Relaxed structures from a DFT study of B at the Σ11 (332)[1-10] symmetric tilt grain boundary in bcc Mo

They can include metastable forms and reference structures, such as a clean host or a free molecule. Learned potentials proposed many of the starting structures, and made any amorphous part.

A periodic cell (BMo152), relaxed in r2SCAN with the first 24 atoms held:
153
Lattice="8.9117 5.225 0 -8.9117 5.225 0 0 0 25.9668" pbc="T T T"
Mo 0 1.098 0.653
Mo -4.456 6.323 0.653
Mo 0 6.323 0.653
Mo 4.456 6.323 0.653
Mo -6.684 4.911 0.96
Mo -2.228 4.911 0.96
Mo 2.228 4.911 0.96
Mo 6.684 4.911 0.96
Mo -4.456 3.46 1.868
Mo 0 3.46 1.868
Mo 4.456 3.46 1.868
Mo 0 8.685 1.868
Mo 0 0.848 24.099
Mo -4.456 6.073 24.099
Mo 0 6.073 24.099
Mo 4.456 6.073 24.099
Mo -2.228 2.299 25.007
Mo 2.228 2.299 25.007
Mo -2.228 7.524 25.007
Mo 2.228 7.524 25.007
Mo -4.456 3.711 25.314
Mo 0 3.711 25.314
Mo 4.456 3.711 25.314
Mo 0 8.936 25.314
Mo -2.231 2.02 2.45
Mo 2.224 2.019 2.44
Mo -2.232 7.242 2.447
Mo 2.225 7.24 2.446
Mo -0.004 0.575 3.141
Mo -4.459 5.798 3.148
Mo -0.004 5.796 3.146
Mo 4.451 5.798 3.147
Mo -6.683 4.383 3.775
Mo -2.232 4.382 3.781
Mo 2.225 4.381 3.782
Mo 6.674 4.38 3.773
Mo -4.466 2.949 4.488
Mo -0.004 2.949 4.486
Mo 4.441 2.943 4.486
Mo -0.006 8.168 4.481
Mo -2.237 1.523 5.134
Mo 2.224 1.518 5.125
Mo -2.233 6.741 5.133
Mo 2.226 6.743 5.139
Mo -0.015 0.083 5.776
Mo -4.459 5.31 5.814
Mo -0.005 5.303 5.811
Mo 4.449 5.315 5.811
Mo -2.235 3.883 6.489
Mo 2.226 3.882 6.489
Mo -2.265 9.093 6.463
Mo 2.218 9.095 6.474
Mo -0.003 2.446 7.147
Mo -0.005 7.645 7.141
Mo -4.463 7.676 7.154
Mo 4.448 7.678 7.162
Mo -6.695 6.231 7.801
Mo -2.234 6.236 7.836
Mo 2.227 6.233 7.835
Mo 6.662 6.254 7.83
Mo -0.121 9.992 8.355
Mo -4.45 4.827 8.488
Mo 0.01 4.799 8.494
Mo 4.449 4.821 8.493
Mo -2.197 3.376 9.169
Mo 2.244 3.384 9.195
Mo -2.273 8.585 9.178
Mo 2.237 8.635 9.203
B -7.42 5.418 9.693
Mo 0.066 1.923 9.834
Mo -4.485 7.183 9.835
Mo 0.001 7.176 9.793
Mo 4.464 7.185 9.819
Mo -2.201 5.765 10.538
Mo 6.691 5.764 10.539
Mo 2.244 5.784 10.576
Mo -0.037 9.502 10.979
Mo -4.332 4.26 11.053
Mo 0.008 4.299 11.089
Mo 4.469 4.299 11.097
Mo -6.607 5.489 11.653
Mo -2.192 2.885 12.064
Mo 2.259 3.062 12.091
Mo -2.195 8.129 12.088
Mo 0.016 6.708 12.298
Mo 4.495 6.693 12.317
Mo 0.038 1.522 12.366
Mo -4.404 6.751 12.351
Mo 2.257 8.077 12.634
Mo -4.461 4.225 13.601
Mo 0.014 4.221 13.631
Mo 4.495 4.216 13.637
Mo 0.064 9.459 13.57
Mo -2.203 5.604 14.024
Mo 2.251 5.613 14.028
Mo 6.717 5.607 14.02
Mo -6.651 5.695 14.226
Mo 0.024 7.093 14.813
Mo 4.475 7.084 14.829
Mo 0.004 1.865 14.862
Mo -4.413 7.087 14.871
Mo -2.222 3.261 15.446
Mo -2.187 8.486 15.44
Mo 2.25 3.277 15.47
Mo 2.249 8.473 15.478
Mo -4.424 4.693 16.168
Mo 0.015 4.704 16.151
Mo 4.482 4.703 16.152
Mo 0.009 9.919 16.157
Mo -6.67 6.109 16.832
Mo -2.201 6.105 16.788
Mo 2.244 6.104 16.791
Mo 6.698 6.106 16.788
Mo 0.008 2.313 17.499
Mo -4.43 7.537 17.497
Mo 0.018 7.533 17.484
Mo 4.472 7.532 17.488
Mo -2.213 3.727 18.147
Mo 2.243 3.732 18.148
Mo -2.212 8.952 18.145
Mo 2.242 8.947 18.154
Mo -4.436 5.148 18.825
Mo 0.014 5.151 18.819
Mo 4.47 5.15 18.819
Mo 0.006 10.371 18.825
Mo -2.218 1.346 19.49
Mo 2.241 1.349 19.495
Mo -2.215 6.571 19.489
Mo 2.239 6.572 19.493
Mo -4.445 2.766 20.16
Mo 0.008 2.766 20.16
Mo 4.466 2.767 20.161
Mo 0.007 7.99 20.158
Mo -6.675 4.19 20.839
Mo -2.219 4.189 20.839
Mo 2.236 4.193 20.84
Mo 6.691 4.189 20.838
Mo 0.005 0.382 21.486
Mo -4.449 5.607 21.487
Mo 0.005 5.607 21.483
Mo 4.462 5.608 21.483
Mo -2.222 1.81 22.191
Mo 2.233 1.811 22.192
Mo -2.222 7.034 22.19
Mo 2.233 7.036 22.191
Mo -4.451 3.212 22.825
Mo 0.004 3.213 22.825
Mo 4.46 3.213 22.824
Mo 0.003 8.437 22.825
Mo -6.683 4.655 23.522
Mo -2.226 4.654 23.52
Mo 2.23 4.655 23.518
Mo 6.685 4.655 23.519

A periodic cell (BMo151), relaxed in r2SCAN with the first 24 atoms held:
152
Lattice="8.9117 5.225 0 -8.9117 5.225 0 0 0 25.9668" pbc="T T T"
Mo 0 1.098 0.653
Mo -4.456 6.323 0.653
Mo 0 6.323 0.653
Mo 4.456 6.323 0.653
Mo -6.684 4.911 0.96
Mo -2.228 4.911 0.96
Mo 2.228 4.911 0.96
Mo 6.684 4.911 0.96
Mo -4.456 3.46 1.868
Mo 0 3.46 1.868
Mo 4.456 3.46 1.868
Mo 0 8.685 1.868
Mo 0 0.848 24.099
Mo -4.456 6.073 24.099
Mo 0 6.073 24.099
Mo 4.456 6.073 24.099
Mo -2.228 2.299 25.007
Mo 2.228 2.299 25.007
Mo -2.228 7.524 25.007
Mo 2.228 7.524 25.007
Mo -4.456 3.711 25.314
Mo 0 3.711 25.314
Mo 4.456 3.711 25.314
Mo 0 8.936 25.314
Mo -2.228 2.014 2.461
Mo 2.227 2.014 2.459
Mo -2.229 7.239 2.461
Mo 2.226 7.238 2.458
Mo 0.001 0.568 3.16
Mo -4.456 5.796 3.163
Mo -0.001 5.794 3.16
Mo 4.456 5.795 3.158
Mo -6.683 4.378 3.799
Mo -2.227 4.378 3.799
Mo 2.229 4.376 3.802
Mo 6.684 4.376 3.801
Mo -4.457 2.943 4.504
Mo 0.002 2.943 4.509
Mo 4.454 2.94 4.508
Mo -0.004 8.167 4.51
Mo -2.221 1.509 5.161
Mo 2.23 1.511 5.165
Mo -2.228 6.737 5.165
Mo 2.224 6.734 5.161
Mo 0.001 0.078 5.839
Mo -4.455 5.303 5.84
Mo 0 5.303 5.84
Mo 4.456 5.301 5.827
Mo -2.226 3.871 6.512
Mo 2.238 3.871 6.522
Mo -2.238 9.097 6.521
Mo 2.226 9.098 6.514
Mo 0.021 2.441 7.192
Mo -4.455 7.667 7.194
Mo -0.017 7.668 7.191
Mo 4.457 7.652 7.161
Mo -6.683 6.231 7.883
Mo -2.23 6.231 7.883
Mo 2.222 6.223 7.872
Mo 6.688 6.222 7.874
Mo -4.454 4.807 8.505
Mo 0.008 4.8 8.51
Mo 4.458 4.806 8.517
Mo -0.008 10.025 8.511
Mo -2.22 3.355 9.209
Mo 2.222 8.581 9.208
Mo 2.292 3.388 9.291
Mo -2.286 8.609 9.288
Mo -0.006 1.937 9.83
Mo 0.006 7.162 9.831
Mo 4.455 7.157 9.783
Mo -4.455 7.226 9.876
Mo -6.687 5.683 10.589
Mo -2.222 5.683 10.589
Mo 6.635 5.645 10.665
Mo 2.277 5.651 10.662
B 4.452 4.593 10.799
Mo -4.455 4.23 11.012
Mo 0 4.251 11.046
Mo 0.001 9.475 11.047
Mo 4.46 6.635 12.212
Mo 0.017 1.441 12.304
Mo -4.453 6.583 12.298
Mo -0.008 6.665 12.306
Mo 2.26 2.822 12.376
Mo -2.243 8.043 12.369
Mo -2.208 2.815 12.521
Mo 2.224 8.039 12.526
Mo 4.464 4.236 13.23
Mo -4.443 4.199 13.544
Mo 0.001 4.21 13.567
Mo 0.021 9.436 13.568
Mo 2.245 5.63 14.001
Mo 6.686 5.63 13.997
Mo -6.676 5.652 14.057
Mo -2.215 5.651 14.056
Mo -4.446 7.123 14.75
Mo 4.465 7.066 14.737
Mo 0.018 1.866 14.794
Mo 0 7.09 14.796
Mo -2.225 3.255 15.413
Mo 2.267 3.28 15.375
Mo -2.248 8.505 15.374
Mo 2.244 8.48 15.411
Mo 4.465 4.707 16.047
Mo -4.447 4.697 16.107
Mo 0.013 4.701 16.119
Mo 0.004 9.927 16.118
Mo 2.244 6.106 16.745
Mo 6.683 6.106 16.744
Mo -6.67 6.113 16.752
Mo -2.228 6.113 16.752
Mo 0.011 2.315 17.444
Mo -4.448 7.544 17.425
Mo 0.005 7.54 17.443
Mo 4.463 7.531 17.44
Mo -2.224 3.73 18.108
Mo 2.244 3.734 18.096
Mo -2.232 8.959 18.097
Mo 2.238 8.956 18.107
Mo -4.449 5.155 18.787
Mo 0.007 5.154 18.788
Mo 4.462 5.15 18.772
Mo 0.005 10.38 18.788
Mo -2.224 1.349 19.458
Mo 2.235 1.354 19.458
Mo -2.226 6.579 19.457
Mo 2.232 6.575 19.458
Mo -4.452 2.766 20.127
Mo 0.007 2.771 20.128
Mo 4.459 2.77 20.125
Mo 0.001 7.995 20.127
Mo -6.68 4.194 20.812
Mo -2.225 4.193 20.812
Mo 2.234 4.195 20.809
Mo 6.685 4.195 20.809
Mo 0.001 0.384 21.463
Mo -4.454 5.609 21.463
Mo 0.001 5.61 21.464
Mo 4.457 5.61 21.463
Mo -2.226 1.812 22.169
Mo 2.23 1.812 22.169
Mo -2.226 7.037 22.169
Mo 2.23 7.037 22.169
Mo -4.455 3.213 22.811
Mo 0.001 3.213 22.81
Mo 4.457 3.215 22.809
Mo 0.001 8.439 22.81
Mo -6.684 4.657 23.504
Mo -2.227 4.657 23.505
Mo 2.229 4.657 23.504
Mo 6.684 4.656 23.504

A slab (BMo152), relaxed in r2SCAN with the first 24 atoms held:
153
Lattice="8.9117 5.225 0 -8.9117 5.225 0 0 0 37.54" pbc="T T F"
Mo -0.002 0.821 16.909
Mo -4.458 6.046 16.909
Mo -0.002 6.046 16.909
Mo 4.454 6.046 16.909
Mo -2.23 2.281 17.808
Mo 2.226 2.281 17.808
Mo -2.23 7.506 17.808
Mo 2.226 7.506 17.808
Mo -4.458 3.699 18.123
Mo -0.002 3.699 18.123
Mo 4.454 3.699 18.123
Mo -0.002 8.924 18.123
Mo -0.002 1.111 19.419
Mo -4.458 6.336 19.419
Mo -0.002 6.336 19.419
Mo 4.454 6.336 19.419
Mo -6.686 4.928 19.713
Mo -2.23 4.928 19.713
Mo 2.226 4.928 19.713
Mo 6.682 4.928 19.713
Mo -4.458 3.476 20.641
Mo -0.002 3.476 20.641
Mo 4.454 3.476 20.641
Mo -0.002 8.701 20.641
B 2.215 2.657 6.365
Mo 0.155 4.127 6.462
Mo 4.301 4.125 6.462
Mo -4.463 4.212 6.486
Mo 0.005 9.437 6.485
Mo -2.242 5.546 7.028
Mo 2.228 5.51 7.035
Mo 6.69 5.543 7.025
Mo -6.683 5.641 6.981
Mo 0.045 1.815 7.558
Mo -4.501 7.043 7.558
Mo -0.013 7.018 7.597
Mo 4.468 7.02 7.599
Mo -2.207 3.163 8.143
Mo -2.244 8.389 8.144
Mo 2.229 8.354 8.139
Mo 2.227 3.213 8.433
Mo -4.469 4.622 8.892
Mo 0.001 4.621 8.914
Mo 4.454 4.621 8.915
Mo 0.013 9.848 8.891
Mo -2.244 6.017 9.536
Mo 6.699 6.016 9.536
Mo -6.683 6.015 9.579
Mo 2.228 6.054 9.595
Mo -0.006 7.474 10.23
Mo 4.463 7.473 10.23
Mo -0.021 2.241 10.272
Mo -4.435 7.467 10.272
Mo -2.234 3.66 10.918
Mo -2.224 8.885 10.917
Mo 2.225 8.894 10.922
Mo 2.226 3.665 10.987
Mo -4.455 5.088 11.623
Mo -0.01 5.094 11.625
Mo 4.465 5.094 11.626
Mo -0.001 10.313 11.623
Mo -6.685 6.52 12.295
Mo -2.227 6.523 12.285
Mo 2.226 6.533 12.278
Mo 6.678 6.522 12.284
Mo -4.459 2.725 12.949
Mo -0.013 2.721 12.961
Mo 4.464 2.722 12.961
Mo -0.002 7.949 12.952
Mo -6.686 4.143 13.64
Mo -2.23 4.144 13.637
Mo 2.226 4.146 13.647
Mo 6.685 4.144 13.636
Mo -0.003 0.338 14.273
Mo -4.459 5.562 14.274
Mo -0.002 5.566 14.274
Mo 4.453 5.566 14.275
Mo -2.233 1.768 14.978
Mo 2.226 1.766 14.981
Mo -2.229 6.992 14.98
Mo 2.226 6.998 14.983
Mo -4.458 3.176 15.618
Mo -0.004 3.175 15.622
Mo 4.455 3.175 15.622
Mo -0.003 8.401 15.619
Mo -6.688 4.625 16.312
Mo -2.23 4.622 16.309
Mo 2.225 4.622 16.311
Mo 6.681 4.623 16.31
Mo -2.231 2.046 21.228
Mo 2.225 2.045 21.228
Mo -2.231 7.271 21.228
Mo 2.225 7.27 21.228
Mo -0.003 0.599 21.921
Mo -4.459 5.823 21.921
Mo -0.003 5.823 21.921
Mo 4.452 5.823 21.921
Mo -6.686 4.416 22.561
Mo -2.23 4.416 22.561
Mo 2.225 4.416 22.561
Mo 6.681 4.416 22.561
Mo -4.459 2.986 23.265
Mo -0.003 2.986 23.265
Mo 4.453 2.986 23.265
Mo -0.003 8.211 23.265
Mo -2.23 1.565 23.898
Mo 2.226 1.565 23.898
Mo -2.23 6.79 23.898
Mo 2.226 6.79 23.898
Mo -0.003 0.145 24.584
Mo -4.459 5.37 24.584
Mo -0.003 5.37 24.584
Mo 4.453 5.37 24.584
Mo -6.687 3.941 25.254
Mo -2.231 3.941 25.254
Mo 2.225 3.941 25.253
Mo 6.681 3.941 25.254
Mo -0.001 2.509 25.91
Mo -4.457 7.734 25.91
Mo -0.002 7.734 25.91
Mo 4.454 7.734 25.91
Mo -6.687 6.305 26.613
Mo -2.231 6.304 26.613
Mo 2.225 6.305 26.613
Mo 6.681 6.304 26.613
Mo -4.457 4.894 27.289
Mo -0.001 4.894 27.289
Mo 4.455 4.894 27.289
Mo -0.001 10.119 27.289
Mo -2.23 3.436 27.971
Mo 2.226 3.436 27.971
Mo -2.23 8.661 27.971
Mo 2.226 8.661 27.971
Mo -0.001 2.047 28.63
Mo -4.457 7.272 28.63
Mo -0.001 7.272 28.63
Mo 4.455 7.272 28.63
Mo -6.684 5.805 29.36
Mo -2.228 5.805 29.36
Mo 2.227 5.805 29.36
Mo 6.683 5.805 29.36
Mo -4.458 4.458 29.92
Mo -0.002 4.458 29.92
Mo 4.454 4.458 29.92
Mo -0.002 9.683 29.92
Mo -2.231 2.966 30.494
Mo 2.225 2.966 30.494
Mo -2.231 8.191 30.494
Mo 2.225 8.191 30.494
Mo -0.003 1.625 31.054
Mo -4.459 6.85 31.054
Mo -0.003 6.85 31.054
Mo 4.453 6.85 31.054

A slab (BMo151), relaxed in r2SCAN with the first 24 atoms held:
152
Lattice="8.9117 5.225 0 -8.9117 5.225 0 0 0 37.54" pbc="T T F"
Mo -0.002 0.821 16.909
Mo -4.458 6.046 16.909
Mo -0.002 6.046 16.909
Mo 4.454 6.046 16.909
Mo -2.23 2.281 17.808
Mo 2.226 2.281 17.808
Mo -2.23 7.506 17.808
Mo 2.226 7.506 17.808
Mo -4.458 3.699 18.123
Mo -0.002 3.699 18.123
Mo 4.454 3.699 18.123
Mo -0.002 8.924 18.123
Mo -0.002 1.111 19.419
Mo -4.458 6.336 19.419
Mo -0.002 6.336 19.419
Mo 4.454 6.336 19.419
Mo -6.686 4.928 19.713
Mo -2.23 4.928 19.713
Mo 2.226 4.928 19.713
Mo 6.682 4.928 19.713
Mo -4.458 3.476 20.641
Mo -0.002 3.476 20.641
Mo 4.454 3.476 20.641
Mo -0.002 8.701 20.641
Mo -4.458 4.199 6.487
Mo -0.002 4.198 6.487
Mo 4.453 4.198 6.487
Mo -0.002 9.423 6.487
Mo -6.687 5.54 7.046
Mo -2.231 5.54 7.046
Mo 2.225 5.54 7.046
Mo 6.681 5.54 7.046
Mo -0.002 1.807 7.62
Mo -4.458 7.032 7.62
Mo -0.002 7.031 7.62
Mo 4.454 7.032 7.62
Mo -2.228 3.154 8.18
Mo 2.228 3.154 8.18
Mo -2.228 8.379 8.18
Mo 2.228 8.379 8.18
Mo -4.457 4.621 8.91
Mo -0.001 4.621 8.91
Mo 4.455 4.621 8.91
Mo -0.001 9.846 8.91
Mo -6.685 6.01 9.569
Mo -2.23 6.01 9.569
Mo 2.226 6.01 9.569
Mo 6.682 6.01 9.569
Mo 0 2.243 10.252
Mo -4.456 7.468 10.252
Mo 0 7.468 10.252
Mo 4.455 7.468 10.252
Mo -2.231 3.654 10.927
Mo 2.225 3.654 10.927
Mo -2.231 8.879 10.927
Mo 2.225 8.879 10.927
Mo -4.457 5.084 11.63
Mo -0.001 5.083 11.63
Mo 4.455 5.084 11.63
Mo -0.001 10.309 11.63
Mo -6.686 6.515 12.287
Mo -2.231 6.516 12.287
Mo 2.225 6.515 12.287
Mo 6.681 6.515 12.287
Mo -4.459 2.72 12.956
Mo -0.003 2.719 12.956
Mo 4.453 2.719 12.956
Mo -0.003 7.944 12.956
Mo -6.686 4.139 13.64
Mo -2.23 4.139 13.64
Mo 2.226 4.138 13.64
Mo 6.682 4.138 13.641
Mo -0.003 0.335 14.276
Mo -4.459 5.56 14.276
Mo -0.003 5.56 14.275
Mo 4.453 5.56 14.276
Mo -2.23 1.766 14.979
Mo 2.225 1.766 14.979
Mo -2.231 6.99 14.979
Mo 2.225 6.99 14.979
Mo -4.459 3.173 15.62
Mo -0.003 3.173 15.62
Mo 4.453 3.174 15.62
Mo -0.003 8.398 15.62
Mo -6.687 4.621 16.31
Mo -2.231 4.621 16.31
Mo 2.225 4.621 16.31
Mo 6.681 4.621 16.31
Mo -2.23 2.045 21.228
Mo 2.223 2.046 21.221
Mo -2.227 7.27 21.22
Mo 2.225 7.271 21.227
Mo -0.002 0.6 21.922
Mo -4.459 5.823 21.919
Mo -0.002 5.825 21.923
Mo 4.453 5.826 21.918
Mo -6.687 4.417 22.561
Mo -2.228 4.417 22.562
Mo 2.226 4.417 22.56
Mo 6.683 4.417 22.56
Mo -4.457 2.986 23.265
Mo -0.003 2.986 23.264
Mo 4.454 2.987 23.251
Mo -0.001 8.212 23.264
Mo -2.231 1.567 23.9
Mo 2.228 1.566 23.899
Mo -2.229 6.79 23.899
Mo 2.229 6.792 23.899
Mo -0.002 0.147 24.583
Mo -4.457 5.367 24.577
Mo 0.002 5.372 24.584
Mo 4.455 5.371 24.587
Mo 2.22 3.944 25.249
Mo -6.687 3.939 25.254
Mo -2.226 3.94 25.255
Mo 6.689 3.943 25.251
Mo -0.002 2.511 25.911
Mo -4.455 7.74 25.89
Mo 0.002 7.737 25.91
Mo 4.457 7.741 25.92
Mo -6.693 6.297 26.602
Mo -2.218 6.297 26.601
Mo 2.225 6.309 26.624
Mo 6.688 6.309 26.621
Mo -4.454 4.882 27.284
Mo -0.004 4.897 27.311
Mo 4.457 4.907 27.28
Mo 0.01 10.12 27.312
Mo -2.227 3.439 27.991
Mo 2.219 3.438 27.967
Mo -2.215 8.663 27.967
Mo 2.227 8.662 27.989
Mo -4.453 7.291 28.445
Mo 0.01 2.039 28.635
Mo -0.006 7.263 28.635
Mo 4.459 7.264 28.641
Mo -6.605 5.843 29.393
Mo -2.301 5.844 29.392
Mo 2.237 5.791 29.378
Mo 6.681 5.791 29.377
Mo 4.458 4.407 29.903
Mo 0.018 4.458 29.933
Mo -0.016 9.683 29.933
Mo -4.456 4.503 29.964
Mo 2.282 2.922 30.486
Mo -2.216 2.978 30.494
B -4.456 6.817 30.514
Mo -2.28 8.148 30.485
Mo 2.219 8.202 30.493
Mo 0.001 1.621 31.044
Mo -0.002 6.847 31.044
Mo 4.456 6.853 31.047

A slab (Mo151), relaxed in r2SCAN with the first 24 atoms held:
151
Lattice="8.9117 5.225 0 -8.9117 5.225 0 0 0 37.54" pbc="T T F"
Mo -0.002 0.821 16.91
Mo -4.457 6.046 16.91
Mo -0.002 6.046 16.91
Mo 4.454 6.046 16.91
Mo -2.23 2.281 17.808
Mo 2.226 2.281 17.808
Mo -2.23 7.506 17.808
Mo 2.226 7.506 17.808
Mo -4.458 3.699 18.123
Mo -0.002 3.699 18.123
Mo 4.454 3.699 18.123
Mo -0.002 8.924 18.123
Mo -0.002 1.111 19.419
Mo -4.457 6.336 19.419
Mo -0.002 6.336 19.419
Mo 4.454 6.336 19.419
Mo -6.685 4.928 19.713
Mo -2.23 4.928 19.713
Mo 2.226 4.928 19.713
Mo 6.682 4.928 19.713
Mo -4.458 3.476 20.641
Mo -0.002 3.476 20.641
Mo 4.454 3.476 20.641
Mo -0.002 8.701 20.641
Mo -4.458 4.201 6.487
Mo -0.002 4.201 6.487
Mo 4.454 4.201 6.487
Mo -0.002 9.426 6.487
Mo -6.686 5.542 7.047
Mo -2.23 5.542 7.047
Mo 2.225 5.542 7.047
Mo 6.681 5.542 7.047
Mo -0.002 1.809 7.62
Mo -4.458 7.034 7.62
Mo -0.002 7.034 7.62
Mo 4.454 7.034 7.62
Mo -2.228 3.156 8.18
Mo 2.228 3.156 8.18
Mo -2.228 8.381 8.18
Mo 2.228 8.381 8.18
Mo -4.456 4.623 8.91
Mo -0.001 4.623 8.91
Mo 4.455 4.623 8.91
Mo -0.001 9.848 8.91
Mo -6.685 6.011 9.57
Mo -2.229 6.011 9.57
Mo 2.227 6.011 9.57
Mo 6.683 6.011 9.57
Mo 0 2.245 10.252
Mo -4.456 7.47 10.252
Mo 0 7.47 10.252
Mo 4.456 7.47 10.252
Mo -2.23 3.655 10.927
Mo 2.226 3.655 10.927
Mo -2.23 8.88 10.927
Mo 2.226 8.88 10.927
Mo -4.457 5.085 11.63
Mo -0.001 5.085 11.63
Mo 4.455 5.085 11.63
Mo -0.001 10.31 11.63
Mo -6.686 6.517 12.287
Mo -2.23 6.517 12.287
Mo 2.226 6.517 12.287
Mo 6.682 6.517 12.287
Mo -4.458 2.721 12.956
Mo -0.003 2.72 12.956
Mo 4.453 2.72 12.956
Mo -0.003 7.945 12.956
Mo -6.685 4.139 13.641
Mo -2.23 4.139 13.641
Mo 2.226 4.139 13.641
Mo 6.682 4.139 13.641
Mo -0.003 0.336 14.276
Mo -4.458 5.561 14.276
Mo -0.003 5.561 14.276
Mo 4.453 5.561 14.276
Mo -2.23 1.766 14.98
Mo 2.226 1.766 14.979
Mo -2.23 6.991 14.979
Mo 2.226 6.991 14.979
Mo -4.459 3.174 15.62
Mo -0.003 3.174 15.62
Mo 4.453 3.174 15.62
Mo -0.003 8.399 15.62
Mo -6.686 4.621 16.311
Mo -2.23 4.622 16.311
Mo 2.225 4.622 16.311
Mo 6.681 4.621 16.311
Mo -2.23 2.046 21.227
Mo 2.226 2.045 21.227
Mo -2.23 7.27 21.226
Mo 2.226 7.271 21.227
Mo 0 0.6 21.923
Mo -4.459 5.823 21.921
Mo -0.004 5.825 21.923
Mo 4.453 5.826 21.921
Mo -6.685 4.417 22.559
Mo -2.229 4.418 22.559
Mo 2.225 4.416 22.56
Mo 6.685 4.417 22.56
Mo -4.457 2.986 23.266
Mo -0.002 2.986 23.261
Mo 4.455 2.989 23.255
Mo -0.002 8.212 23.261
Mo -2.23 1.566 23.895
Mo 2.238 1.57 23.905
Mo -2.238 6.794 23.904
Mo 2.229 6.792 23.897
Mo 0.003 0.149 24.585
Mo -4.458 5.373 24.584
Mo -0.003 5.373 24.585
Mo 4.455 5.358 24.58
Mo -6.686 3.942 25.248
Mo -2.226 3.942 25.249
Mo 2.228 3.941 25.247
Mo 6.682 3.941 25.249
Mo 0 2.508 25.902
Mo -4.454 7.733 25.947
Mo 0.001 7.734 25.901
Mo 4.458 7.737 25.911
Mo -6.67 6.308 26.623
Mo -2.239 6.309 26.623
Mo 2.234 6.309 26.609
Mo 6.68 6.309 26.606
Mo -4.454 4.894 27.284
Mo 0.008 4.894 27.283
Mo 4.457 4.876 27.295
Mo -0.003 10.118 27.283
Mo -2.214 3.444 27.965
Mo 2.221 3.438 27.975
Mo -2.215 8.664 27.975
Mo 2.219 8.667 27.962
Mo 0.003 2.039 28.615
Mo 0.001 7.264 28.616
Mo 4.46 7.288 28.631
Mo -4.451 7.247 28.737
Mo -6.638 5.841 29.324
Mo -2.268 5.839 29.325
Mo 2.24 5.821 29.347
Mo 6.679 5.822 29.344
Mo -4.455 4.441 29.866
Mo 0.022 4.463 29.905
Mo 4.46 4.452 29.874
Mo -0.017 9.688 29.905
Mo -2.214 2.975 30.477
Mo 2.189 3.004 30.457
Mo -2.186 8.23 30.457
Mo 2.219 8.2 30.476
Mo -0.02 1.616 31.029
Mo 0.02 6.841 31.029
Mo 4.458 6.83 31.038
